Relaxed structures from a DFT study of an adlayer of atomic I on Co/Si-terminated CoSi2(110)

They can include metastable forms and reference structures, such as a clean host or a free molecule. Learned potentials proposed many of the starting structures, and made any amorphous part.

A slab (Co30I7Si60), relaxed in rev-vdW-DF2 with the first 54 atoms held:
97
Lattice="11.3475 0 0 -3.7825 10.6985 0 0 0 22.5" pbc="T T F"
Co 0 0 6
Si 6.935 0.446 6
Si 9.456 1.337 6
Co 5.043 1.783 6
Si 0.63 2.229 6
Si 3.152 3.12 6
Co -1.261 3.566 6
Si 5.674 4.012 6
Si 8.195 4.904 6
Co 3.783 5.349 6
Si -0.63 5.795 6
Si 1.891 6.687 6
Co -2.522 7.132 6
Si 4.413 7.578 6
Si 6.935 8.47 6
Co 2.522 8.915 6
Si -1.891 9.361 6
Si 0.63 10.253 6
Si 1.261 0.446 7.891
Co 8.195 0.892 7.891
Si 3.783 1.337 7.891
Si 6.304 2.229 7.891
Co 1.891 2.675 7.891
Si 8.826 3.12 7.891
Si 0 4.012 7.891
Co 6.935 4.458 7.891
Si 2.522 4.904 7.891
Si 5.043 5.795 7.891
Co 0.63 6.241 7.891
Si 7.565 6.687 7.891
Si -1.261 7.578 7.891
Co 5.674 8.024 7.891
Si 1.261 8.47 7.891
Si 3.782 9.361 7.891
Co -0.63 9.807 7.891
Si 6.304 10.253 7.891
Co 0 0 9.783
Si 6.935 0.446 9.783
Si 9.456 1.337 9.783
Co 5.043 1.783 9.783
Si 0.63 2.229 9.783
Si 3.152 3.12 9.783
Co -1.261 3.566 9.783
Si 5.674 4.012 9.783
Si 8.195 4.904 9.783
Co 3.783 5.349 9.783
Si -0.63 5.795 9.783
Si 1.891 6.687 9.783
Co -2.522 7.132 9.783
Si 4.413 7.578 9.783
Si 6.935 8.47 9.783
Co 2.522 8.915 9.783
Si -1.891 9.361 9.783
Si 0.63 10.253 9.783
Si 6.28 2.21 11.648
Si 8.821 3.114 11.636
Si -0.019 4.02 11.631
Si -1.258 7.576 11.637
Si 1.272 8.51 11.642
Si 3.782 9.349 11.644
Si 1.238 0.488 11.665
Co 8.205 0.882 11.707
Si 3.814 1.343 11.686
Co 1.903 2.707 11.735
Co 6.903 4.445 11.723
Si 2.562 4.935 11.715
Si 5.017 5.762 11.693
Co 0.66 6.258 11.73
Si 7.594 6.702 11.667
Co 5.669 7.987 11.738
Co -0.641 9.825 11.703
Si 6.341 10.218 11.669
Si 6.843 0.461 13.407
Si 8.258 4.981 13.413
Si -0.68 5.688 13.423
Si -1.948 9.339 13.434
Si 9.536 1.287 13.477
Si 0.535 2.273 13.488
Si 3.236 3.127 13.46
Co 10.032 3.561 13.514
Si 5.646 3.932 13.496
Si 1.931 6.796 13.486
Si 4.333 7.567 13.469
Si 7.004 8.487 13.502
Co 2.527 8.967 13.539
Si 0.674 10.237 13.508
Co 5.037 1.772 13.643
Co -2.453 7.116 13.553
Co -3.745 10.679 13.589
Co 3.801 5.361 13.735
I 8.819 2.718 15.689
I 1.93 5.293 15.696
I 5.691 5.408 15.686
I -1.29 8.002 15.737
I 3.954 9.113 15.725
I 1.074 1.016 15.759
I 4.948 1.456 16.199

A slab (Co30I7Si60), relaxed in rev-vdW-DF2 with the first 54 atoms held:
97
Lattice="11.3475 0 0 -3.7825 10.6985 0 0 0 22.5" pbc="T T F"
Co 0 0 6
Si 6.935 0.446 6
Si 9.456 1.337 6
Co 5.043 1.783 6
Si 0.63 2.229 6
Si 3.152 3.12 6
Co -1.261 3.566 6
Si 5.674 4.012 6
Si 8.195 4.904 6
Co 3.783 5.349 6
Si -0.63 5.795 6
Si 1.891 6.687 6
Co -2.522 7.132 6
Si 4.413 7.578 6
Si 6.935 8.47 6
Co 2.522 8.915 6
Si -1.891 9.361 6
Si 0.63 10.253 6
Si 1.261 0.446 7.891
Co 8.195 0.892 7.891
Si 3.783 1.337 7.891
Si 6.304 2.229 7.891
Co 1.891 2.675 7.891
Si 8.826 3.12 7.891
Si 0 4.012 7.891
Co 6.935 4.458 7.891
Si 2.522 4.904 7.891
Si 5.043 5.795 7.891
Co 0.63 6.241 7.891
Si 7.565 6.687 7.891
Si -1.261 7.578 7.891
Co 5.674 8.024 7.891
Si 1.261 8.47 7.891
Si 3.782 9.361 7.891
Co -0.63 9.807 7.891
Si 6.304 10.253 7.891
Co 0 0 9.783
Si 6.935 0.446 9.783
Si 9.456 1.337 9.783
Co 5.043 1.783 9.783
Si 0.63 2.229 9.783
Si 3.152 3.12 9.783
Co -1.261 3.566 9.783
Si 5.674 4.012 9.783
Si 8.195 4.904 9.783
Co 3.783 5.349 9.783
Si -0.63 5.795 9.783
Si 1.891 6.687 9.783
Co -2.522 7.132 9.783
Si 4.413 7.578 9.783
Si 6.935 8.47 9.783
Co 2.522 8.915 9.783
Si -1.891 9.361 9.783
Si 0.63 10.253 9.783
Si 8.844 3.113 11.631
Si 0.005 4.019 11.636
Si 2.546 4.922 11.648
Si 1.26 8.481 11.643
Si 3.772 9.321 11.642
Si 6.3 10.255 11.638
Si 1.232 0.429 11.667
Co 8.166 0.874 11.728
Si 3.81 1.37 11.693
Si 6.264 2.199 11.715
Co 1.924 2.688 11.723
Co 6.922 4.427 11.733
Si 5.012 5.789 11.686
Co 0.62 6.249 11.707
Si 7.588 6.645 11.665
Si -1.298 7.613 11.67
Co 5.684 8.005 11.704
Co -0.625 9.843 11.736
Si 9.506 1.443 13.421
Si 0.567 2.152 13.412
Si 1.984 6.67 13.407
Si 6.993 8.493 13.433
Si 6.895 0.337 13.485
Si 3.183 3.201 13.495
Co -1.208 3.571 13.513
Si 5.592 4.005 13.461
Si 8.289 4.859 13.49
Si -0.712 5.845 13.476
Si 4.367 7.593 13.507
Co 2.516 8.865 13.538
Si -1.962 9.345 13.503
Si 0.709 10.264 13.468
Co 11.279 0.017 13.554
Co 3.79 5.36 13.643
Co 8.788 7.152 13.589
Co 5.026 1.772 13.737
I 3.135 1.726 15.687
I 6.9 1.837 15.695
I 0.011 4.409 15.684
I 1.09 8.714 15.722
I 6.328 9.827 15.732
I 7.759 6.119 15.762
I 3.88 5.679 16.199

A slab (Co30I8Si60), relaxed in rev-vdW-DF2 with the first 54 atoms held:
98
Lattice="11.3475 0 0 -3.7825 10.6985 0 0 0 22.5" pbc="T T F"
Co 0 0 6
Si 6.935 0.446 6
Si 9.456 1.337 6
Co 5.043 1.783 6
Si 0.63 2.229 6
Si 3.152 3.12 6
Co -1.261 3.566 6
Si 5.674 4.012 6
Si 8.195 4.904 6
Co 3.783 5.349 6
Si -0.63 5.795 6
Si 1.891 6.687 6
Co -2.522 7.132 6
Si 4.413 7.578 6
Si 6.935 8.47 6
Co 2.522 8.915 6
Si -1.891 9.361 6
Si 0.63 10.253 6
Si 1.261 0.446 7.891
Co 8.195 0.892 7.891
Si 3.783 1.337 7.891
Si 6.304 2.229 7.891
Co 1.891 2.675 7.891
Si 8.826 3.12 7.891
Si 0 4.012 7.891
Co 6.935 4.458 7.891
Si 2.522 4.904 7.891
Si 5.043 5.795 7.891
Co 0.63 6.241 7.891
Si 7.565 6.687 7.891
Si -1.261 7.578 7.891
Co 5.674 8.024 7.891
Si 1.261 8.47 7.891
Si 3.782 9.361 7.891
Co -0.63 9.807 7.891
Si 6.304 10.253 7.891
Co 0 0 9.783
Si 6.935 0.446 9.783
Si 9.456 1.337 9.783
Co 5.043 1.783 9.783
Si 0.63 2.229 9.783
Si 3.152 3.12 9.783
Co -1.261 3.566 9.783
Si 5.674 4.012 9.783
Si 8.195 4.904 9.783
Co 3.783 5.349 9.783
Si -0.63 5.795 9.783
Si 1.891 6.687 9.783
Co -2.522 7.132 9.783
Si 4.413 7.578 9.783
Si 6.935 8.47 9.783
Co 2.522 8.915 9.783
Si -1.891 9.361 9.783
Si 0.63 10.253 9.783
Si 8.832 3.117 11.627
Si 5.05 5.795 11.617
Si 7.584 6.703 11.642
Si 6.292 10.233 11.619
Si 1.217 0.442 11.698
Co 8.189 0.885 11.721
Si 3.823 1.353 11.709
Si 6.288 2.209 11.667
Co 1.906 2.651 11.733
Si 0.009 4.016 11.654
Co 6.934 4.455 11.687
Si 2.546 4.883 11.663
Co 0.652 6.266 11.7
Si -1.269 7.569 11.684
Co 5.672 8.024 11.728
Si 1.265 8.491 11.697
Si 3.735 9.374 11.666
Co -0.645 9.821 11.72
Si 8.266 4.974 13.377
Si 4.287 7.622 13.411
Si -2.024 9.338 13.448
Co 11.187 0.007 13.533
Si 6.892 0.398 13.528
Si 9.484 1.437 13.474
Si 0.54 2.209 13.481
Si 3.228 3.16 13.502
Co 10.058 3.63 13.479
Si 5.647 4.007 13.477
Co 3.841 5.395 13.484
Si -0.662 5.78 13.5
Si 1.966 6.65 13.512
Si 6.999 8.423 13.523
Si 0.651 10.352 13.503
Co 5.123 1.849 13.628
Co 8.815 7.112 13.584
Co 2.487 8.945 13.616
I 5.302 5.648 15.647
I 9.002 2.841 15.715
I 6.334 9.721 15.746
I -1.052 10.265 15.663
I 1.695 3.229 15.784
I 1.79 7.845 15.883
I -2.13 6.707 16.11
I 5.459 1.748 16.183

A slab (Co30I8Si60), relaxed in rev-vdW-DF2 with the first 54 atoms held:
98
Lattice="11.3475 0 0 -3.7825 10.6985 0 0 0 22.5" pbc="T T F"
Co 0 0 6
Si 6.935 0.446 6
Si 9.456 1.337 6
Co 5.043 1.783 6
Si 0.63 2.229 6
Si 3.152 3.12 6
Co -1.261 3.566 6
Si 5.674 4.012 6
Si 8.195 4.904 6
Co 3.783 5.349 6
Si -0.63 5.795 6
Si 1.891 6.687 6
Co -2.522 7.132 6
Si 4.413 7.578 6
Si 6.935 8.47 6
Co 2.522 8.915 6
Si -1.891 9.361 6
Si 0.63 10.253 6
Si 1.261 0.446 7.891
Co 8.195 0.892 7.891
Si 3.783 1.337 7.891
Si 6.304 2.229 7.891
Co 1.891 2.675 7.891
Si 8.826 3.12 7.891
Si 0 4.012 7.891
Co 6.935 4.458 7.891
Si 2.522 4.904 7.891
Si 5.043 5.795 7.891
Co 0.63 6.241 7.891
Si 7.565 6.687 7.891
Si -1.261 7.578 7.891
Co 5.674 8.024 7.891
Si 1.261 8.47 7.891
Si 3.782 9.361 7.891
Co -0.63 9.807 7.891
Si 6.304 10.253 7.891
Co 0 0 9.783
Si 6.935 0.446 9.783
Si 9.456 1.337 9.783
Co 5.043 1.783 9.783
Si 0.63 2.229 9.783
Si 3.152 3.12 9.783
Co -1.261 3.566 9.783
Si 5.674 4.012 9.783
Si 8.195 4.904 9.783
Co 3.783 5.349 9.783
Si -0.63 5.795 9.783
Si 1.891 6.687 9.783
Co -2.522 7.132 9.783
Si 4.413 7.578 9.783
Si 6.935 8.47 9.783
Co 2.522 8.915 9.783
Si -1.891 9.361 9.783
Si 0.63 10.253 9.783
Si 8.821 3.112 11.629
Si -0.016 4.035 11.625
Si 7.6 6.694 11.646
Si 1.246 8.523 11.647
Si 1.204 0.452 11.704
Co 8.213 0.868 11.71
Si 3.813 1.362 11.659
Si 6.301 2.194 11.666
Co 1.889 2.676 11.733
Co 6.912 4.461 11.705
Si 2.542 4.901 11.665
Si 5 5.777 11.693
Co 0.651 6.266 11.699
Si -1.274 7.575 11.668
Si 3.759 9.344 11.662
Co -0.657 9.844 11.735
Si 6.33 10.219 11.681
Co 5.682 7.992 11.751
Si 3.252 3.089 13.428
Si 8.279 4.979 13.375
Si 1.954 6.711 13.417
Si 6.905 0.395 13.475
Si 9.505 1.383 13.466
Si 0.527 2.271 13.461
Co 10.058 3.601 13.494
Si 5.66 3.964 13.471
Si -0.657 5.751 13.463
Si 4.312 7.596 13.468
Si 7.012 8.407 13.499
Si -1.967 9.323 13.451
Si 0.667 10.334 13.493
Co -2.47 7.134 13.643
Co 2.488 8.886 13.573
Co 5.084 1.8 13.656
Co 3.754 5.308 13.684
Co 7.512 10.683 13.702
I 1.498 1.073 15.628
I 1.896 5.166 15.63
I 5.617 5.624 15.566
I 8.936 2.834 15.712
I 1.027 8.907 15.712
I 6.067 9.563 15.688
I 5.173 1.895 16.219
I -2.248 6.937 16.208

A slab (Co30I8Si60), relaxed in rev-vdW-DF2 with the first 54 atoms held:
98
Lattice="11.3475 0 0 -3.7825 10.6985 0 0 0 22.5" pbc="T T F"
Co 0 0 6
Si 6.935 0.446 6
Si 9.456 1.337 6
Co 5.043 1.783 6
Si 0.63 2.229 6
Si 3.152 3.12 6
Co -1.261 3.566 6
Si 5.674 4.012 6
Si 8.195 4.904 6
Co 3.783 5.349 6
Si -0.63 5.795 6
Si 1.891 6.687 6
Co -2.522 7.132 6
Si 4.413 7.578 6
Si 6.935 8.47 6
Co 2.522 8.915 6
Si -1.891 9.361 6
Si 0.63 10.253 6
Si 1.261 0.446 7.891
Co 8.195 0.892 7.891
Si 3.783 1.337 7.891
Si 6.304 2.229 7.891
Co 1.891 2.675 7.891
Si 8.826 3.12 7.891
Si 0 4.012 7.891
Co 6.935 4.458 7.891
Si 2.522 4.904 7.891
Si 5.043 5.795 7.891
Co 0.63 6.241 7.891
Si 7.565 6.687 7.891
Si -1.261 7.578 7.891
Co 5.674 8.024 7.891
Si 1.261 8.47 7.891
Si 3.782 9.361 7.891
Co -0.63 9.807 7.891
Si 6.304 10.253 7.891
Co 0 0 9.783
Si 6.935 0.446 9.783
Si 9.456 1.337 9.783
Co 5.043 1.783 9.783
Si 0.63 2.229 9.783
Si 3.152 3.12 9.783
Co -1.261 3.566 9.783
Si 5.674 4.012 9.783
Si 8.195 4.904 9.783
Co 3.783 5.349 9.783
Si -0.63 5.795 9.783
Si 1.891 6.687 9.783
Co -2.522 7.132 9.783
Si 4.413 7.578 9.783
Si 6.935 8.47 9.783
Co 2.522 8.915 9.783
Si -1.891 9.361 9.783
Si 0.63 10.253 9.783
Si 8.831 3.116 11.626
Si 5.051 5.796 11.617
Si 7.583 6.704 11.642
Si 6.291 10.233 11.618
Si 1.217 0.441 11.698
Co 8.188 0.885 11.719
Si 3.822 1.354 11.709
Si 6.286 2.209 11.669
Co 1.905 2.651 11.734
Si 0.009 4.016 11.654
Co 6.935 4.455 11.685
Si 2.546 4.882 11.663
Co 0.653 6.266 11.7
Si -1.27 7.569 11.684
Co 5.672 8.025 11.729
Si 1.265 8.491 11.699
Si 3.733 9.374 11.667
Co -0.644 9.822 11.721
Si 8.263 4.974 13.38
Si 4.289 7.623 13.415
Si -2.025 9.337 13.447
Co 11.187 0.006 13.531
Si 6.892 0.4 13.524
Si 9.483 1.435 13.471
Si 0.538 2.208 13.482
Si 3.225 3.162 13.503
Co 10.055 3.629 13.479
Si 5.65 4.008 13.475
Co 3.842 5.392 13.483
Si -0.664 5.778 13.495
Si 1.968 6.648 13.512
Si 6.997 8.422 13.525
Si 0.649 10.353 13.506
Co 5.121 1.851 13.633
Co 8.814 7.111 13.586
Co 2.485 8.948 13.619
I 5.288 5.653 15.65
I 8.981 2.837 15.707
I 6.338 9.726 15.748
I -1.057 10.264 15.664
I 1.674 3.221 15.785
I 1.782 7.844 15.884
I -2.137 6.705 16.111
I 5.429 1.764 16.191

A slab (Co30I8Si60), relaxed in rev-vdW-DF2 with the first 54 atoms held:
98
Lattice="11.3475 0 0 -3.7825 10.6985 0 0 0 22.5" pbc="T T F"
Co 0 0 6
Si 6.935 0.446 6
Si 9.456 1.337 6
Co 5.043 1.783 6
Si 0.63 2.229 6
Si 3.152 3.12 6
Co -1.261 3.566 6
Si 5.674 4.012 6
Si 8.195 4.904 6
Co 3.783 5.349 6
Si -0.63 5.795 6
Si 1.891 6.687 6
Co -2.522 7.132 6
Si 4.413 7.578 6
Si 6.935 8.47 6
Co 2.522 8.915 6
Si -1.891 9.361 6
Si 0.63 10.253 6
Si 1.261 0.446 7.891
Co 8.195 0.892 7.891
Si 3.783 1.337 7.891
Si 6.304 2.229 7.891
Co 1.891 2.675 7.891
Si 8.826 3.12 7.891
Si 0 4.012 7.891
Co 6.935 4.458 7.891
Si 2.522 4.904 7.891
Si 5.043 5.795 7.891
Co 0.63 6.241 7.891
Si 7.565 6.687 7.891
Si -1.261 7.578 7.891
Co 5.674 8.024 7.891
Si 1.261 8.47 7.891
Si 3.782 9.361 7.891
Co -0.63 9.807 7.891
Si 6.304 10.253 7.891
Co 0 0 9.783
Si 6.935 0.446 9.783
Si 9.456 1.337 9.783
Co 5.043 1.783 9.783
Si 0.63 2.229 9.783
Si 3.152 3.12 9.783
Co -1.261 3.566 9.783
Si 5.674 4.012 9.783
Si 8.195 4.904 9.783
Co 3.783 5.349 9.783
Si -0.63 5.795 9.783
Si 1.891 6.687 9.783
Co -2.522 7.132 9.783
Si 4.413 7.578 9.783
Si 6.935 8.47 9.783
Co 2.522 8.915 9.783
Si -1.891 9.361 9.783
Si 0.63 10.253 9.783
Si 8.841 3.091 11.637
Si -0.024 4.042 11.636
Si 2.505 4.931 11.633
Si 5.015 5.788 11.649
Si 7.579 6.666 11.649
Si 1.235 0.469 11.672
Co 8.226 0.871 11.72
Si 3.816 1.337 11.662
Si 6.292 2.208 11.672
Co 1.885 2.681 11.705
Co 6.935 4.444 11.7
Co 0.608 6.279 11.725
Si -1.305 7.56 11.697
Co 5.697 8.02 11.731
Si 1.284 8.507 11.675
Si 3.758 9.343 11.69
Co -0.654 9.81 11.74
Si 6.343 10.236 11.673
Si 0.553 2.294 13.448
Si 3.252 3.102 13.394
Si 8.278 4.897 13.389
Si 4.332 7.526 13.443
Si 7.013 8.491 13.449
Si 6.92 0.431 13.48
Si 9.551 1.353 13.459
Si 5.593 4.037 13.45
Co 3.727 5.322 13.535
Si -0.668 5.722 13.495
Si 1.902 6.757 13.499
Si -1.963 9.327 13.458
Si 0.7 10.295 13.456
Co 10.067 3.582 13.552
Co 0.039 0.016 13.679
Co 5.085 1.794 13.654
Co 8.775 7.101 13.667
Co 2.524 8.934 13.667
I 1.506 1.2 15.621
I 7.273 5.881 15.614
I -1.037 8.097 15.636
I 2.344 5.184 15.723
I 6.195 9.543 15.674
I 9.069 2.581 15.753
I 5.177 2.133 16.189
I 2.564 9.036 16.223

A slab (Co30I9Si60), relaxed in rev-vdW-DF2 with the first 54 atoms held:
99
Lattice="11.3475 0 0 -3.7825 10.6985 0 0 0 22.5" pbc="T T F"
Co 0 0 6
Si 6.935 0.446 6
Si 9.456 1.337 6
Co 5.043 1.783 6
Si 0.63 2.229 6
Si 3.152 3.12 6
Co -1.261 3.566 6
Si 5.674 4.012 6
Si 8.195 4.904 6
Co 3.783 5.349 6
Si -0.63 5.795 6
Si 1.891 6.687 6
Co -2.522 7.132 6
Si 4.413 7.578 6
Si 6.935 8.47 6
Co 2.522 8.915 6
Si -1.891 9.361 6
Si 0.63 10.253 6
Si 1.261 0.446 7.891
Co 8.195 0.892 7.891
Si 3.783 1.337 7.891
Si 6.304 2.229 7.891
Co 1.891 2.675 7.891
Si 8.826 3.12 7.891
Si 0 4.012 7.891
Co 6.935 4.458 7.891
Si 2.522 4.904 7.891
Si 5.043 5.795 7.891
Co 0.63 6.241 7.891
Si 7.565 6.687 7.891
Si -1.261 7.578 7.891
Co 5.674 8.024 7.891
Si 1.261 8.47 7.891
Si 3.782 9.361 7.891
Co -0.63 9.807 7.891
Si 6.304 10.253 7.891
Co 0 0 9.783
Si 6.935 0.446 9.783
Si 9.456 1.337 9.783
Co 5.043 1.783 9.783
Si 0.63 2.229 9.783
Si 3.152 3.12 9.783
Co -1.261 3.566 9.783
Si 5.674 4.012 9.783
Si 8.195 4.904 9.783
Co 3.783 5.349 9.783
Si -0.63 5.795 9.783
Si 1.891 6.687 9.783
Co -2.522 7.132 9.783
Si 4.413 7.578 9.783
Si 6.935 8.47 9.783
Co 2.522 8.915 9.783
Si -1.891 9.361 9.783
Si 0.63 10.253 9.783
Si 6.294 2.242 11.637
Si 8.834 3.106 11.635
Si 5.035 5.809 11.635
Si 7.575 6.674 11.637
Si 3.773 9.375 11.635
Si 6.314 10.239 11.635
Si 1.247 0.444 11.681
Co 8.195 0.891 11.739
Si 3.795 1.339 11.682
Co 1.89 2.674 11.701
Si -0.013 4.012 11.68
Co 6.934 4.457 11.734
Si 2.535 4.903 11.681
Co 0.632 6.242 11.701
Si -1.273 7.577 11.682
Co 5.673 8.025 11.739
Si 1.274 8.471 11.682
Co -0.63 9.807 11.702
Co 11.284 0.001 13.515
Si 6.862 0.413 13.489
Si 9.528 1.373 13.489
Co 5.104 1.782 13.518
Si 0.561 2.202 13.471
Si 3.217 3.147 13.474
Co 10.022 3.571 13.512
Si 5.604 3.975 13.486
Si 8.265 4.941 13.486
Co 3.847 5.344 13.513
Si -0.696 5.768 13.474
Si 1.96 6.713 13.471
Co 8.766 7.133 13.517
Si 4.341 7.542 13.489
Si 7.007 8.502 13.488
Co 2.586 8.915 13.516
Si -1.958 9.334 13.473
Si 0.697 10.28 13.473
I 1.879 2.669 15.766
I 0.642 6.246 15.766
I -0.631 9.807 15.766
I 5.683 2.661 15.896
I 9.411 2.676 15.875
I 4.457 6.237 15.877
I 8.185 6.252 15.895
I 3.179 9.798 15.887
I 6.907 9.814 15.886

A slab (Co30I9Si60), relaxed in rev-vdW-DF2 with the first 54 atoms held:
99
Lattice="11.3475 0 0 -3.7825 10.6985 0 0 0 22.5" pbc="T T F"
Co 0 0 6
Si 6.935 0.446 6
Si 9.456 1.337 6
Co 5.043 1.783 6
Si 0.63 2.229 6
Si 3.152 3.12 6
Co -1.261 3.566 6
Si 5.674 4.012 6
Si 8.195 4.904 6
Co 3.783 5.349 6
Si -0.63 5.795 6
Si 1.891 6.687 6
Co -2.522 7.132 6
Si 4.413 7.578 6
Si 6.935 8.47 6
Co 2.522 8.915 6
Si -1.891 9.361 6
Si 0.63 10.253 6
Si 1.261 0.446 7.891
Co 8.195 0.892 7.891
Si 3.783 1.337 7.891
Si 6.304 2.229 7.891
Co 1.891 2.675 7.891
Si 8.826 3.12 7.891
Si 0 4.012 7.891
Co 6.935 4.458 7.891
Si 2.522 4.904 7.891
Si 5.043 5.795 7.891
Co 0.63 6.241 7.891
Si 7.565 6.687 7.891
Si -1.261 7.578 7.891
Co 5.674 8.024 7.891
Si 1.261 8.47 7.891
Si 3.782 9.361 7.891
Co -0.63 9.807 7.891
Si 6.304 10.253 7.891
Co 0 0 9.783
Si 6.935 0.446 9.783
Si 9.456 1.337 9.783
Co 5.043 1.783 9.783
Si 0.63 2.229 9.783
Si 3.152 3.12 9.783
Co -1.261 3.566 9.783
Si 5.674 4.012 9.783
Si 8.195 4.904 9.783
Co 3.783 5.349 9.783
Si -0.63 5.795 9.783
Si 1.891 6.687 9.783
Co -2.522 7.132 9.783
Si 4.413 7.578 9.783
Si 6.935 8.47 9.783
Co 2.522 8.915 9.783
Si -1.891 9.361 9.783
Si 0.63 10.253 9.783
Si 1.282 0.47 11.604
Si 0.021 4.036 11.604
Si -1.24 7.603 11.604
Co 8.168 0.882 11.718
Si 3.818 1.349 11.674
Si 6.267 2.217 11.725
Co 1.912 2.685 11.683
Si 8.825 3.116 11.674
Co 6.907 4.449 11.718
Si 2.557 4.915 11.673
Si 5.006 5.784 11.725
Co 0.651 6.251 11.683
Si 7.564 6.682 11.674
Co 5.646 8.015 11.718
Si 1.296 8.481 11.674
Si 3.745 9.35 11.725
Co -0.609 9.818 11.683
Si 6.303 10.248 11.674
Si 9.562 1.367 13.444
Si 0.592 2.208 13.447
Si 8.302 4.933 13.444
Si -0.669 5.774 13.447
Si 7.041 8.5 13.444
Si -1.93 9.34 13.447
Co 0.098 0.003 13.465
Si 6.89 0.432 13.54
Si 3.188 3.138 13.463
Co -1.163 3.569 13.465
Si 5.63 3.998 13.54
Si 1.927 6.704 13.463
Co -2.424 7.135 13.465
Si 4.369 7.565 13.54
Si 0.666 10.27 13.463
Co 4.97 1.761 13.663
Co 3.71 5.327 13.663
Co 2.449 8.894 13.663
I 8.436 0.948 15.769
I 0.996 0.958 15.754
I -0.264 4.524 15.754
I 7.176 4.513 15.769
I -1.526 8.09 15.754
I 5.914 8.08 15.769
I 4.748 1.621 16.176
I 3.488 5.188 16.176
I 2.226 8.754 16.175

A slab (Co30I9Si60), relaxed in rev-vdW-DF2 with the first 54 atoms held:
99
Lattice="11.3475 0 0 -3.7825 10.6985 0 0 0 22.5" pbc="T T F"
Co 0 0 6
Si 6.935 0.446 6
Si 9.456 1.337 6
Co 5.043 1.783 6
Si 0.63 2.229 6
Si 3.152 3.12 6
Co -1.261 3.566 6
Si 5.674 4.012 6
Si 8.195 4.904 6
Co 3.783 5.349 6
Si -0.63 5.795 6
Si 1.891 6.687 6
Co -2.522 7.132 6
Si 4.413 7.578 6
Si 6.935 8.47 6
Co 2.522 8.915 6
Si -1.891 9.361 6
Si 0.63 10.253 6
Si 1.261 0.446 7.891
Co 8.195 0.892 7.891
Si 3.783 1.337 7.891
Si 6.304 2.229 7.891
Co 1.891 2.675 7.891
Si 8.826 3.12 7.891
Si 0 4.012 7.891
Co 6.935 4.458 7.891
Si 2.522 4.904 7.891
Si 5.043 5.795 7.891
Co 0.63 6.241 7.891
Si 7.565 6.687 7.891
Si -1.261 7.578 7.891
Co 5.674 8.024 7.891
Si 1.261 8.47 7.891
Si 3.782 9.361 7.891
Co -0.63 9.807 7.891
Si 6.304 10.253 7.891
Co 0 0 9.783
Si 6.935 0.446 9.783
Si 9.456 1.337 9.783
Co 5.043 1.783 9.783
Si 0.63 2.229 9.783
Si 3.152 3.12 9.783
Co -1.261 3.566 9.783
Si 5.674 4.012 9.783
Si 8.195 4.904 9.783
Co 3.783 5.349 9.783
Si -0.63 5.795 9.783
Si 1.891 6.687 9.783
Co -2.522 7.132 9.783
Si 4.413 7.578 9.783
Si 6.935 8.47 9.783
Co 2.522 8.915 9.783
Si -1.891 9.361 9.783
Si 0.63 10.253 9.783
Si 8.805 3.096 11.604
Si 7.544 6.662 11.604
Si 6.284 10.228 11.604
Si 1.262 0.45 11.674
Co 8.174 0.88 11.684
Si 3.82 1.349 11.725
Si 6.269 2.217 11.674
Co 1.918 2.684 11.72
Si 0.001 4.016 11.674
Co 6.913 4.446 11.685
Si 2.559 4.915 11.725
Si 5.008 5.783 11.674
Co 0.657 6.251 11.72
Si -1.26 7.583 11.674
Co 5.652 8.012 11.685
Si 1.298 8.482 11.725
Si 3.747 9.35 11.674
Co -0.603 9.817 11.72
Si 9.496 1.357 13.446
Si 0.525 2.197 13.444
Si 8.235 4.923 13.446
Si -0.736 5.763 13.444
Si 6.974 8.49 13.446
Si -1.996 9.329 13.444
Si 6.897 0.429 13.463
Si 3.198 3.135 13.541
Co 9.991 3.561 13.466
Si 5.637 3.996 13.463
Si 1.937 6.701 13.541
Co 8.73 7.127 13.466
Si 4.376 7.562 13.464
Si 0.676 10.268 13.541
Co 7.469 10.693 13.466
Co 5.116 1.806 13.665
Co 3.855 5.372 13.665
Co 2.594 8.939 13.665
I 1.651 2.615 15.77
I 9.094 2.608 15.754
I 0.39 6.181 15.77
I 7.832 6.174 15.753
I -0.87 9.747 15.77
I 6.573 9.74 15.754
I 5.34 1.938 16.178
I 4.079 5.503 16.178
I 2.819 9.071 16.178
